Relaxed point defects in InHf3N2 (P63/mmc)

Each is one defect in a periodic cell, named by the atoms that it adds and removes. Nearby atoms may have rearranged, and its site needn't be the most stable one. Unless it was free, the lattice is the bulk crystal's, which may come from another functional.

O in place of one N atom (Hf54In18N35O), relaxed in r2SCAN:
108
Lattice="-9.6019 0 0 4.801 -8.3155 0 0 0 20.2573" pbc="T T T"
Hf -4.799 -8.314 0.003
Hf -1.598 -8.314 0.004
Hf 1.603 -8.314 0.004
Hf -6.399 -5.542 0.003
Hf -3.198 -5.542 0.003
Hf 0.002 -5.542 0.004
Hf -8 -2.771 0.004
Hf -4.799 -2.77 0.004
Hf -1.597 -2.771 0.004
N -3.198 -7.39 1.285
N 0.002 -7.389 1.285
N 3.203 -7.39 1.285
N -4.799 -4.619 1.285
N -1.598 -4.618 1.285
N 1.603 -4.618 1.286
N -6.4 -1.847 1.285
N -3.197 -1.847 1.285
N 0.002 -1.846 1.286
Hf -4.799 -6.466 2.607
Hf -1.597 -6.466 2.608
Hf 1.602 -6.466 2.608
Hf -6.399 -3.694 2.608
Hf -3.198 -3.694 2.608
Hf 0.002 -3.694 2.608
Hf -7.999 -0.923 2.608
Hf -4.799 -0.923 2.604
Hf -1.598 -0.923 2.608
In -4.799 -8.313 5.064
In -6.398 -5.543 5.064
In -3.2 -5.543 5.064
In 0.002 -5.541 5.066
In -8.001 -2.771 5.066
In -4.799 -2.766 5.06
In -1.597 -2.771 5.066
In -6.395 -0.001 5.06
In -3.202 -0.001 5.06
Hf -4.799 -6.466 7.528
Hf -1.599 -6.473 7.516
Hf 1.603 -6.473 7.516
Hf -6.393 -3.692 7.516
Hf -3.205 -3.692 7.516
Hf 0.002 -3.695 7.536
Hf -7.994 -0.918 7.516
Hf -4.799 -0.923 7.532
Hf -1.603 -0.919 7.516
N 0.002 -7.391 8.842
N -1.596 -4.617 8.845
N 1.6 -4.617 8.845
N -6.399 -1.846 8.842
N -3.199 -1.846 8.842
N 0.002 -1.85 8.845
N -3.201 -7.389 8.855
N 3.205 -7.389 8.855
N -4.799 -4.621 8.855
Hf -1.602 -8.312 10.131
Hf 1.606 -8.312 10.131
Hf 0.002 -5.55 10.144
Hf -3.152 -5.515 10.07
Hf 3.157 -5.516 10.071
Hf -7.992 -2.767 10.143
Hf -4.799 -2.775 10.131
Hf -1.605 -2.766 10.144
Hf 0.002 -0.052 10.071
O -4.799 -6.466 11.335
N -1.613 -6.465 11.404
N 1.618 -6.464 11.404
N -6.393 -3.709 11.404
N -3.204 -3.709 11.404
N 0.002 -3.694 11.414
N -8.009 -0.911 11.404
N -4.799 -0.923 11.412
N -1.589 -0.91 11.404
Hf 0.002 -7.396 12.738
Hf -1.61 -4.625 12.73
Hf 1.615 -4.625 12.731
Hf -6.395 -1.844 12.738
Hf -3.203 -1.844 12.738
Hf 0.002 -1.833 12.731
Hf -3.172 -7.406 12.769
Hf 3.176 -7.406 12.768
Hf -4.799 -4.587 12.769
In -4.799 -8.314 15.205
In -6.399 -5.542 15.205
In -3.198 -5.542 15.205
In 0.002 -5.541 15.194
In -8.001 -2.771 15.194
In -4.799 -2.769 15.205
In -1.597 -2.771 15.194
In -6.397 0.001 15.205
In -3.2 0.001 15.205
Hf -3.198 -7.39 17.658
Hf 0.002 -7.387 17.658
Hf 3.203 -7.39 17.658
Hf -4.799 -4.618 17.658
Hf -1.596 -4.617 17.657
Hf 1.601 -4.617 17.657
Hf -6.401 -1.848 17.658
Hf -3.196 -1.848 17.658
Hf 0.002 -1.849 17.657
N -4.799 -6.466 18.98
N -1.599 -6.466 18.98
N 1.603 -6.466 18.98
N -6.398 -3.695 18.98
N -3.199 -3.695 18.98
N 0.002 -3.694 18.98
N -7.999 -0.922 18.98
N -4.799 -0.923 18.976
N -1.598 -0.922 18.98

Cl in place of one N atom (ClHf54In18N35), relaxed in r2SCAN:
108
Lattice="-9.6019 0 0 4.801 -8.3155 0 0 0 20.2573" pbc="T T T"
Hf -3.2 -5.543 0.008
Hf 0 -5.541 0.01
Hf 3.2 -5.543 0.008
Hf -4.801 -2.772 0.014
Hf -1.598 -2.773 0.01
Hf 1.598 -2.773 0.01
Hf -6.402 0 0.014
Hf -3.2 0 0.014
Hf 0 0 0.008
N -3.202 -7.391 1.289
N 0 -7.389 1.291
N 3.202 -7.391 1.289
N -4.801 -4.621 1.289
N -1.601 -4.62 1.291
N 1.601 -4.62 1.291
N -6.404 -1.849 1.291
N -3.198 -1.849 1.291
N 0 -1.847 1.291
Hf -4.801 -6.468 2.607
Hf -1.601 -6.468 2.605
Hf 1.601 -6.468 2.605
Hf -6.4 -3.696 2.605
Hf -3.202 -3.696 2.605
Hf 0 -3.696 2.606
Hf -8.002 -0.923 2.605
Hf -4.801 -0.924 2.6
Hf -1.6 -0.923 2.605
In 0 -5.544 5.047
In -4.801 -2.763 5.045
In -1.601 -2.772 5.047
In 1.601 -2.772 5.047
In -6.394 -0.004 5.045
In -3.208 -0.004 5.045
In -4.801 -8.311 5.052
In -6.398 -5.546 5.052
In -3.204 -5.546 5.052
Hf -4.801 -6.468 7.515
Hf -1.599 -6.48 7.489
Hf 1.599 -6.48 7.489
Hf -6.391 -3.689 7.489
Hf -3.211 -3.689 7.489
Hf 0 -3.696 7.503
Hf -7.99 -0.919 7.489
Hf -4.801 -0.924 7.524
Hf -1.612 -0.919 7.489
N -3.189 -7.398 8.823
N 0 -7.392 8.82
N 3.189 -7.398 8.823
N -4.801 -4.607 8.823
N -1.566 -4.6 8.795
N 1.566 -4.6 8.795
N 0 -1.888 8.795
N -6.401 -1.848 8.82
N -3.201 -1.848 8.82
Hf -3.086 -5.477 9.968
Hf 3.086 -5.477 9.968
Hf 0 -0.133 9.968
Hf -1.605 -8.313 10.121
Hf 1.605 -8.313 10.121
Hf 0 -5.555 10.135
Hf -7.992 -2.766 10.135
Hf -4.801 -2.777 10.121
Hf -1.61 -2.766 10.135
N -1.612 -6.456 11.393
N 1.612 -6.456 11.393
N -6.405 -3.711 11.393
N -3.196 -3.711 11.393
N 0 -3.696 11.402
N -8.017 -0.92 11.393
N -4.801 -0.924 11.392
N -1.585 -0.92 11.393
Cl -4.801 -6.468 11.515
Hf 0 -7.413 12.747
Hf -1.602 -4.621 12.725
Hf 1.602 -4.621 12.725
Hf -6.383 -1.837 12.747
Hf -3.219 -1.837 12.747
Hf 0 -1.846 12.725
Hf -3.026 -7.492 12.857
Hf 3.026 -7.492 12.857
Hf -4.801 -4.418 12.857
In -3.191 -5.538 15.223
In 0 -5.542 15.2
In 3.191 -5.538 15.223
In -1.599 -2.773 15.2
In 1.599 -2.773 15.2
In 0 -0.012 15.223
In -4.801 -2.735 15.268
In -6.369 -0.019 15.268
In -3.233 -0.019 15.268
Hf -3.204 -7.39 17.669
Hf 0 -7.381 17.686
Hf 3.204 -7.39 17.669
Hf -4.801 -4.623 17.669
Hf -1.597 -4.618 17.668
Hf 1.597 -4.618 17.668
Hf -6.411 -1.853 17.686
Hf -3.191 -1.853 17.686
Hf 0 -1.852 17.668
N -4.801 -6.468 18.989
N -1.604 -6.467 18.989
N 1.604 -6.467 18.989
N -6.4 -3.699 18.989
N -3.202 -3.699 18.989
N 0 -3.696 18.988
N -8.004 -0.921 18.989
N -4.801 -0.924 18.983
N -1.598 -0.921 18.989

H in place of one N atom (HHf54In18N35), relaxed in r2SCAN:
108
Lattice="-9.6019 0 0 4.801 -8.3155 0 0 0 20.2573" pbc="T T T"
Hf -4.799 -8.313 0.003
Hf -1.597 -8.315 0.003
Hf 1.602 -8.314 0.002
Hf -6.398 -5.543 0.003
Hf -3.199 -5.543 0.003
Hf 0.002 -5.542 0.004
Hf -7.999 -2.77 0.004
Hf -4.799 -2.77 0.002
Hf -1.598 -2.771 0.004
N -3.198 -7.391 1.283
N 0.002 -7.39 1.285
N 3.202 -7.391 1.283
N -4.799 -4.618 1.283
N -1.598 -4.618 1.284
N 1.602 -4.618 1.284
N -6.399 -1.847 1.284
N -3.198 -1.847 1.285
N 0.002 -1.847 1.284
Hf -4.799 -6.466 2.612
Hf -1.602 -6.466 2.614
Hf 1.606 -6.466 2.614
Hf -6.398 -3.698 2.614
Hf -3.199 -3.698 2.614
Hf 0.002 -3.695 2.614
Hf -8.002 -0.92 2.614
Hf -4.798 -0.923 2.611
Hf -1.596 -0.92 2.614
In -4.799 -8.311 5.079
In -6.396 -5.544 5.079
In -3.201 -5.544 5.079
In 0.002 -5.538 5.07
In -4.799 -2.768 5.074
In -1.594 -2.773 5.07
In 1.599 -2.773 5.07
In -6.397 0 5.074
In -3.201 0 5.074
Hf -1.608 -6.46 7.535
Hf 1.613 -6.46 7.536
Hf -6.399 -3.706 7.535
Hf -3.198 -3.706 7.535
Hf 0.002 -3.694 7.531
Hf -8.009 -0.917 7.535
Hf -4.799 -0.923 7.541
Hf -1.587 -0.916 7.536
Hf -4.798 -6.466 7.58
N -3.176 -7.404 8.819
N 0.002 -7.398 8.838
N 3.181 -7.403 8.819
N -4.799 -4.593 8.819
N -1.599 -4.619 8.837
N 1.603 -4.619 8.837
N -6.392 -1.843 8.839
N -3.206 -1.843 8.838
N 0.002 -1.846 8.837
Hf -1.605 -8.31 10.136
Hf 1.609 -8.31 10.136
Hf 0.002 -5.555 10.144
Hf -3.165 -5.523 10.088
Hf 3.169 -5.522 10.089
Hf -7.988 -2.764 10.144
Hf -4.798 -2.779 10.136
Hf -1.609 -2.764 10.144
Hf 0.003 -0.038 10.089
N -1.572 -6.473 11.414
N 1.575 -6.472 11.415
N -6.407 -3.667 11.415
N -3.191 -3.668 11.414
N 0.002 -3.695 11.438
N -7.98 -0.943 11.415
N -4.799 -0.923 11.407
N -1.617 -0.943 11.415
H -4.792 -6.462 11.464
Hf -3.176 -7.405 12.709
Hf 0.002 -7.403 12.74
Hf 3.18 -7.403 12.707
Hf -4.8 -4.592 12.709
Hf -1.624 -4.634 12.704
Hf 1.628 -4.633 12.704
Hf -6.388 -1.84 12.739
Hf -3.21 -1.84 12.74
Hf 0.002 -1.817 12.704
In -4.799 -8.31 15.188
In -1.608 -8.309 15.194
In 1.614 -8.308 15.193
In -6.395 -5.544 15.188
In -3.203 -5.545 15.189
In 0.002 -5.535 15.184
In -4.799 -2.781 15.194
In -1.592 -2.775 15.184
In 1.596 -2.775 15.184
Hf 0.002 -7.385 17.647
Hf -6.403 -1.849 17.648
Hf -3.194 -1.849 17.647
Hf -3.198 -7.39 17.651
Hf 3.203 -7.39 17.651
Hf -4.799 -4.618 17.651
Hf -1.594 -4.616 17.652
Hf 1.599 -4.616 17.653
Hf 0.002 -1.851 17.653
N -4.799 -6.466 18.976
N -1.599 -6.467 18.978
N 1.603 -6.467 18.978
N -6.398 -3.695 18.978
N -3.2 -3.695 18.978
N 0.002 -3.694 18.982
N -7.999 -0.921 18.978
N -4.799 -0.923 18.976
N -1.598 -0.921 18.978

F in place of one N atom (FHf54In18N35), relaxed in r2SCAN:
108
Lattice="-9.6019 0 0 4.801 -8.3155 0 0 0 20.2573" pbc="T T T"
Hf -4.799 -8.314 0.008
Hf -1.598 -8.314 0.012
Hf 1.603 -8.314 0.012
Hf -6.399 -5.542 0.008
Hf -3.198 -5.542 0.008
Hf 0.002 -5.541 0.011
Hf -4.799 -2.771 0.012
Hf -1.596 -2.772 0.011
Hf 1.601 -2.772 0.011
N -3.199 -7.39 1.29
N 0.002 -7.388 1.291
N 3.204 -7.39 1.29
N -4.799 -4.619 1.29
N -1.599 -4.619 1.291
N 1.603 -4.619 1.291
N -6.401 -1.848 1.291
N -3.196 -1.848 1.291
N 0.002 -1.846 1.291
Hf -4.799 -6.466 2.608
Hf -1.598 -6.466 2.609
Hf 1.603 -6.466 2.609
Hf -6.399 -3.695 2.609
Hf -3.198 -3.695 2.609
Hf 0.002 -3.695 2.61
Hf -8 -0.923 2.609
Hf -4.799 -0.923 2.603
Hf -1.598 -0.923 2.609
In -4.799 -8.309 5.06
In -6.394 -5.545 5.06
In -3.204 -5.545 5.06
In 0.002 -5.54 5.059
In -4.799 -2.762 5.052
In -1.596 -2.772 5.059
In 1.601 -2.772 5.059
In -6.391 -0.003 5.052
In -3.206 -0.003 5.051
Hf -4.799 -6.466 7.536
Hf -1.599 -6.48 7.5
Hf 1.604 -6.48 7.5
Hf -6.386 -3.688 7.5
Hf -3.211 -3.688 7.5
Hf 0.002 -3.694 7.531
Hf -7.988 -0.915 7.5
Hf -4.799 -0.923 7.536
Hf -1.61 -0.915 7.5
N 0.002 -7.39 8.83
N -1.574 -4.605 8.819
N 1.579 -4.605 8.819
N 0.002 -1.873 8.819
N -6.399 -1.846 8.831
N -3.198 -1.846 8.83
N -3.2 -7.389 8.854
N 3.205 -7.389 8.855
N -4.799 -4.62 8.854
Hf -3.084 -5.477 9.993
Hf 3.089 -5.477 9.994
Hf 0.002 -0.13 9.994
Hf -1.604 -8.31 10.128
Hf 1.609 -8.31 10.128
Hf -4.799 -2.778 10.128
Hf 0.002 -5.559 10.153
Hf -7.985 -2.762 10.153
Hf -1.612 -2.762 10.153
F -4.798 -6.466 11.229
N -1.63 -6.467 11.399
N 1.635 -6.467 11.399
N -6.381 -3.722 11.399
N -3.216 -3.722 11.399
N 0.002 -3.694 11.416
N -8.014 -0.894 11.399
N -4.799 -0.923 11.405
N -1.583 -0.894 11.399
Hf 0.002 -7.407 12.748
Hf -1.619 -4.63 12.722
Hf 1.624 -4.63 12.723
Hf -6.384 -1.838 12.749
Hf -3.213 -1.838 12.748
Hf 0.002 -1.822 12.723
Hf -3.089 -7.453 12.818
Hf 3.094 -7.453 12.818
Hf -4.799 -4.493 12.818
In -6.401 -5.541 15.222
In -3.197 -5.541 15.222
In 0.002 -5.54 15.195
In -4.799 -2.755 15.243
In -1.596 -2.772 15.195
In 1.6 -2.772 15.195
In -9.599 -0.001 15.222
In -6.385 -0.006 15.243
In -3.211 -0.006 15.243
Hf -3.199 -7.39 17.668
Hf 0.002 -7.381 17.675
Hf 3.204 -7.39 17.668
Hf -4.799 -4.619 17.668
Hf -1.593 -4.616 17.666
Hf 1.598 -4.616 17.666
Hf -6.407 -1.851 17.675
Hf -3.19 -1.851 17.675
Hf 0.002 -1.852 17.666
N -4.799 -6.466 18.987
N -1.6 -6.466 18.988
N 1.605 -6.466 18.988
N -6.398 -3.697 18.988
N -3.199 -3.697 18.988
N 0.002 -3.695 18.988
N -8.001 -0.921 18.988
N -4.799 -0.923 18.98
N -1.597 -0.921 18.988

S in place of one N atom (Hf54In18N35S), relaxed in r2SCAN:
108
Lattice="-9.6019 0 0 4.801 -8.3155 0 0 0 20.2573" pbc="T T T"
Hf -3.2 -5.543 0.006
Hf 0 -5.542 0.009
Hf 3.2 -5.543 0.006
Hf -4.801 -2.772 0.012
Hf -1.599 -2.773 0.009
Hf 1.599 -2.773 0.009
Hf -6.402 0 0.012
Hf -3.2 0 0.012
Hf 0 0 0.006
N -3.202 -7.391 1.288
N 0 -7.389 1.289
N 3.202 -7.391 1.288
N -4.801 -4.622 1.288
N -1.601 -4.62 1.289
N 1.601 -4.62 1.289
N -6.403 -1.849 1.289
N -3.199 -1.849 1.289
N 0 -1.847 1.289
Hf -4.801 -6.468 2.607
Hf -1.601 -6.468 2.604
Hf 1.601 -6.468 2.604
Hf -6.4 -3.696 2.604
Hf -3.202 -3.696 2.604
Hf 0 -3.696 2.605
Hf -8.001 -0.923 2.604
Hf -4.801 -0.924 2.601
Hf -1.601 -0.923 2.604
In 0 -5.544 5.048
In -4.801 -2.766 5.049
In -1.6 -2.772 5.048
In 1.6 -2.772 5.048
In -6.396 -0.003 5.049
In -3.206 -0.003 5.049
In -4.801 -8.314 5.053
In -6.4 -5.545 5.053
In -3.202 -5.545 5.053
Hf -4.801 -6.468 7.508
Hf -1.597 -6.473 7.494
Hf 1.597 -6.473 7.494
Hf -6.398 -3.69 7.494
Hf -3.204 -3.69 7.494
Hf 0 -3.696 7.498
Hf -7.996 -0.924 7.494
Hf -4.801 -0.924 7.519
Hf -1.606 -0.924 7.494
N -3.185 -7.401 8.816
N 0 -7.393 8.823
N 3.185 -7.401 8.816
N -4.801 -4.602 8.816
N -1.576 -4.605 8.806
N 1.576 -4.605 8.806
N 0 -1.876 8.806
N -6.4 -1.847 8.823
N -3.202 -1.847 8.823
Hf -3.128 -5.502 10.016
Hf 3.128 -5.502 10.016
Hf 0 -0.083 10.016
Hf -1.602 -8.315 10.12
Hf 1.602 -8.315 10.12
Hf 0 -5.55 10.125
Hf -7.996 -2.769 10.125
Hf -4.801 -2.774 10.12
Hf -1.606 -2.769 10.125
N -1.59 -6.455 11.397
N 1.59 -6.455 11.397
N -6.417 -3.693 11.397
N -3.185 -3.693 11.397
N 0 -3.696 11.401
N -8.008 -0.939 11.397
N -4.801 -0.924 11.392
N -1.594 -0.939 11.397
S -4.801 -6.468 11.547
Hf 0 -7.413 12.747
Hf -1.595 -4.617 12.729
Hf 1.595 -4.617 12.729
Hf 0 -1.854 12.729
Hf -6.382 -1.837 12.747
Hf -3.22 -1.837 12.747
Hf -3.038 -7.486 12.829
Hf 3.038 -7.486 12.829
Hf -4.801 -4.432 12.829
In -3.191 -5.538 15.213
In 0 -5.543 15.199
In 3.191 -5.538 15.213
In -1.6 -2.772 15.199
In 1.6 -2.772 15.199
In 0 -0.011 15.213
In -4.801 -2.736 15.26
In -6.37 -0.018 15.26
In -3.232 -0.018 15.26
Hf -3.204 -7.389 17.666
Hf 0 -7.382 17.682
Hf 3.204 -7.389 17.666
Hf -4.801 -4.624 17.666
Hf -1.599 -4.619 17.664
Hf 1.599 -4.619 17.664
Hf -6.409 -1.853 17.682
Hf -3.193 -1.853 17.682
Hf 0 -1.849 17.664
N -4.801 -6.468 18.987
N -1.603 -6.467 18.986
N 1.603 -6.467 18.986
N -6.4 -3.699 18.986
N -3.201 -3.699 18.986
N 0 -3.696 18.985
N -8.004 -0.922 18.986
N -4.801 -0.924 18.982
N -1.598 -0.922 18.986

Se in place of one N atom (Hf54In18N35Se), relaxed in r2SCAN:
108
Lattice="-9.6019 0 0 4.801 -8.3155 0 0 0 20.2573" pbc="T T T"
Hf -3.2 -5.543 0.009
Hf 0 -5.54 0.013
Hf 3.2 -5.543 0.009
Hf -4.801 -2.773 0.019
Hf -1.598 -2.773 0.013
Hf 1.598 -2.773 0.013
Hf -6.402 0.001 0.019
Hf -3.199 0.001 0.019
Hf 0 -0.001 0.009
N -3.203 -7.39 1.292
N 0 -7.388 1.293
N 3.203 -7.39 1.292
N -4.801 -4.622 1.292
N -1.601 -4.62 1.293
N 1.601 -4.62 1.293
N -6.405 -1.85 1.293
N -3.197 -1.85 1.293
N 0 -1.847 1.293
Hf -4.801 -6.468 2.608
Hf -1.602 -6.469 2.605
Hf 1.602 -6.469 2.605
Hf -6.4 -3.697 2.605
Hf -3.202 -3.697 2.605
Hf 0 -3.696 2.604
Hf -8.002 -0.922 2.605
Hf -4.801 -0.924 2.599
Hf -1.6 -0.922 2.605
In -4.801 -8.313 5.049
In -6.399 -5.545 5.049
In -3.203 -5.545 5.049
In 0 -5.544 5.04
In -4.801 -2.763 5.042
In -1.601 -2.772 5.04
In 1.601 -2.772 5.04
In -6.394 -0.004 5.042
In -3.208 -0.004 5.042
Hf -4.801 -6.468 7.508
Hf -1.596 -6.478 7.481
Hf 1.596 -6.478 7.481
Hf -6.395 -3.687 7.481
Hf -3.207 -3.687 7.481
Hf 0 -3.696 7.485
Hf -7.991 -0.923 7.481
Hf -4.801 -0.924 7.514
Hf -1.611 -0.923 7.481
N -3.182 -7.403 8.804
N 0 -7.392 8.814
N 3.182 -7.403 8.804
N -4.801 -4.598 8.804
N -1.56 -4.596 8.783
N 1.56 -4.596 8.783
N 0 -1.895 8.783
N -6.401 -1.848 8.814
N -3.201 -1.848 8.814
Hf -3.1 -5.485 9.965
Hf 3.1 -5.485 9.965
Hf 0 -0.117 9.965
Hf -1.604 -8.313 10.121
Hf 1.604 -8.313 10.121
Hf 0 -5.551 10.123
Hf -7.995 -2.768 10.123
Hf -4.801 -2.776 10.121
Hf -1.607 -2.768 10.123
N -1.592 -6.452 11.389
N 1.592 -6.452 11.389
N -6.419 -3.697 11.389
N -3.183 -3.697 11.389
N 0 -3.696 11.39
N -8.011 -0.939 11.389
N -4.801 -0.924 11.38
N -1.591 -0.939 11.389
Se -4.801 -6.468 11.578
Hf -1.596 -4.617 12.725
Hf 1.596 -4.617 12.725
Hf 0 -1.853 12.725
Hf 0 -7.426 12.752
Hf -6.372 -1.831 12.752
Hf -3.23 -1.831 12.752
Hf -2.972 -7.523 12.874
Hf 2.972 -7.523 12.874
Hf -4.801 -4.356 12.874
In -3.189 -5.537 15.223
In 0 -5.545 15.199
In 3.189 -5.537 15.223
In -8.001 -2.771 15.199
In -1.601 -2.771 15.199
In 0 -0.013 15.223
In -4.801 -2.72 15.294
In -6.356 -0.026 15.294
In -3.245 -0.026 15.294
Hf -3.206 -7.388 17.674
Hf 0 -7.377 17.699
Hf 3.206 -7.388 17.674
Hf -4.801 -4.626 17.674
Hf -1.598 -4.619 17.668
Hf 1.598 -4.619 17.668
Hf -6.414 -1.855 17.699
Hf -3.188 -1.855 17.699
Hf 0 -1.85 17.668
N -4.801 -6.468 18.993
N -1.605 -6.466 18.992
N 1.605 -6.466 18.992
N -6.4 -3.7 18.992
N -3.202 -3.7 18.992
N 0 -3.696 18.989
N -8.005 -0.921 18.992
N -4.801 -0.924 18.986
N -1.597 -0.921 18.992

P in place of one N atom (Hf54In18N35P), relaxed in r2SCAN:
108
Lattice="-9.6019 0 0 4.801 -8.3155 0 0 0 20.2573" pbc="T T T"
Hf -3.2 -5.543 0.005
Hf 0 -5.542 0.009
Hf 3.2 -5.543 0.005
Hf -4.801 -2.773 0.012
Hf -1.599 -2.773 0.009
Hf 1.599 -2.773 0.009
Hf -6.402 0 0.012
Hf -3.2 0 0.012
Hf 0 0 0.005
N -3.202 -7.391 1.288
N 0 -7.39 1.289
N 3.202 -7.391 1.288
N -4.801 -4.622 1.288
N -1.601 -4.62 1.289
N 1.601 -4.62 1.289
N -6.403 -1.849 1.289
N -3.199 -1.849 1.289
N 0 -1.847 1.289
Hf -4.801 -6.468 2.606
Hf -1.602 -6.468 2.604
Hf 1.602 -6.468 2.604
Hf -6.4 -3.696 2.604
Hf -3.202 -3.696 2.604
Hf 0 -3.696 2.604
Hf -8.001 -0.922 2.604
Hf -4.801 -0.924 2.603
Hf -1.6 -0.922 2.604
In 0 -5.544 5.045
In -1.601 -2.772 5.045
In 1.601 -2.772 5.045
In 4.801 -8.314 5.053
In -3.202 -5.544 5.053
In 3.202 -5.544 5.053
In -4.801 -2.769 5.052
In -6.399 -0.001 5.052
In -3.203 -0.001 5.052
Hf -4.801 -6.468 7.513
Hf -1.597 -6.467 7.495
Hf 1.597 -6.467 7.495
Hf -6.404 -3.693 7.495
Hf -3.198 -3.693 7.495
Hf 0 -3.696 7.487
Hf -8.001 -0.927 7.495
Hf -4.801 -0.924 7.512
Hf -1.601 -0.927 7.495
N -3.178 -7.405 8.806
N 0 -7.393 8.821
N 3.178 -7.405 8.806
N -4.801 -4.593 8.806
N -1.578 -4.607 8.805
N 1.578 -4.607 8.805
N 0 -1.874 8.805
N -6.4 -1.847 8.821
N -3.202 -1.847 8.821
Hf -3.151 -5.515 10.047
Hf 3.151 -5.515 10.047
Hf 0 -0.057 10.047
Hf 0 -5.548 10.116
Hf -7.998 -2.77 10.116
Hf -4.801 -2.77 10.115
Hf -1.604 -2.77 10.116
Hf -6.4 -0.001 10.115
Hf -3.202 -0.001 10.115
N -1.572 -6.457 11.398
N 1.572 -6.457 11.398
N -6.424 -3.677 11.398
N -3.177 -3.677 11.398
N 0 -3.696 11.4
N -7.997 -0.954 11.398
N -1.605 -0.954 11.398
N -4.801 -0.924 11.387
P -4.801 -6.468 11.597
Hf 0 -7.415 12.749
Hf -1.59 -4.614 12.731
Hf 1.59 -4.614 12.731
Hf 0 -1.86 12.731
Hf -6.381 -1.836 12.749
Hf -3.221 -1.836 12.749
Hf -3.021 -7.495 12.81
Hf 3.021 -7.495 12.81
Hf -4.801 -4.412 12.81
In -3.191 -5.538 15.207
In 0 -5.543 15.2
In 3.191 -5.538 15.207
In -1.6 -2.772 15.2
In 1.6 -2.772 15.2
In 0 -0.011 15.207
In -4.801 -2.734 15.263
In -6.368 -0.019 15.263
In -3.234 -0.019 15.263
Hf -3.205 -7.389 17.665
Hf 0 -7.382 17.683
Hf 3.205 -7.389 17.665
Hf -4.801 -4.625 17.665
Hf -1.6 -4.62 17.664
Hf 1.6 -4.62 17.664
Hf -6.409 -1.852 17.683
Hf -3.193 -1.852 17.683
Hf 0 -1.848 17.664
N -4.801 -6.468 18.986
N -1.603 -6.467 18.986
N 1.603 -6.467 18.986
N -6.401 -3.698 18.986
N -3.201 -3.698 18.986
N 0 -3.696 18.985
N -8.003 -0.922 18.986
N -4.801 -0.924 18.984
N -1.598 -0.922 18.986

B in place of one N atom (BHf54In18N35), relaxed in r2SCAN:
108
Lattice="-9.6019 0 0 4.801 -8.3155 0 0 0 20.2573" pbc="T T T"
Hf -4.798 -8.314 0.001
Hf -1.598 -8.314 0.005
Hf 1.603 -8.314 0.005
Hf -6.399 -5.542 0.001
Hf -3.198 -5.542 0.001
Hf 0.003 -5.542 0.004
Hf -8 -2.771 0.003
Hf -4.798 -2.771 0.005
Hf -1.597 -2.771 0.004
N -3.198 -7.39 1.284
N 0.002 -7.39 1.285
N 3.204 -7.39 1.284
N -4.799 -4.619 1.284
N -1.598 -4.618 1.283
N 1.603 -4.618 1.283
N -6.399 -1.847 1.285
N -3.198 -1.847 1.285
N 0.002 -1.846 1.283
Hf -4.798 -6.466 2.609
Hf -1.601 -6.466 2.609
Hf 1.606 -6.466 2.609
Hf -6.397 -3.697 2.609
Hf -3.199 -3.697 2.609
Hf 0.003 -3.694 2.609
Hf -8 -0.92 2.609
Hf -4.798 -0.922 2.612
Hf -1.597 -0.92 2.609
In -4.799 -8.314 5.069
In -1.601 -8.313 5.069
In 1.605 -8.313 5.069
In -6.399 -5.543 5.069
In -3.199 -5.543 5.069
In 0.002 -5.542 5.057
In -8 -2.771 5.057
In -4.799 -2.773 5.069
In -1.598 -2.771 5.057
Hf -1.602 -6.458 7.523
Hf 1.605 -6.458 7.523
Hf -6.405 -3.702 7.523
Hf -3.193 -3.702 7.523
Hf 0.002 -3.695 7.501
Hf -8.008 -0.924 7.523
Hf -4.799 -0.923 7.518
Hf -1.59 -0.925 7.523
Hf -4.799 -6.467 7.552
N -3.174 -7.405 8.812
N 0.002 -7.393 8.837
N 3.178 -7.405 8.812
N -4.799 -4.59 8.812
N -1.582 -4.609 8.828
N 1.586 -4.609 8.829
N 0.002 -1.866 8.828
N -6.398 -1.846 8.837
N -3.2 -1.846 8.837
Hf -4.799 -8.313 10.123
Hf -6.398 -5.543 10.123
Hf -3.2 -5.543 10.123
Hf 0.002 -5.544 10.128
Hf -7.999 -2.77 10.128
Hf -4.799 -2.769 10.121
Hf -1.599 -2.77 10.128
Hf -6.398 0 10.122
Hf -3.2 0 10.123
N -1.573 -6.466 11.417
N 1.577 -6.466 11.417
N -6.412 -3.673 11.417
N -3.186 -3.673 11.417
N 0.002 -3.695 11.405
N -7.987 -0.945 11.417
N -4.799 -0.923 11.402
N -1.61 -0.945 11.417
B -4.799 -6.466 11.524
Hf -3.137 -7.426 12.711
Hf 0.002 -7.4 12.745
Hf 3.141 -7.426 12.712
Hf -1.581 -4.609 12.734
Hf 1.586 -4.609 12.735
Hf -4.799 -4.548 12.711
Hf 0.002 -1.866 12.735
Hf -6.391 -1.842 12.745
Hf -3.206 -1.842 12.745
In -6.4 -5.541 15.184
In -3.197 -5.541 15.184
In 0.002 -5.543 15.197
In -7.998 -2.77 15.197
In -4.798 -2.76 15.214
In -1.598 -2.77 15.197
In -9.599 0 15.184
In -6.39 -0.003 15.214
In -3.207 -0.003 15.214
Hf -3.2 -7.389 17.654
Hf 0.003 -7.388 17.661
Hf 3.205 -7.389 17.654
Hf -4.798 -4.62 17.654
Hf -1.598 -4.618 17.653
Hf 1.603 -4.618 17.653
Hf -6.401 -1.847 17.661
Hf -3.196 -1.847 17.661
Hf 0.003 -1.846 17.653
N -4.799 -6.466 18.978
N -1.598 -6.466 18.979
N 1.603 -6.466 18.979
N -6.399 -3.695 18.979
N -3.198 -3.694 18.979
N 0.002 -3.694 18.981
N -7.999 -0.922 18.979
N -4.798 -0.922 18.982
N -1.598 -0.922 18.979
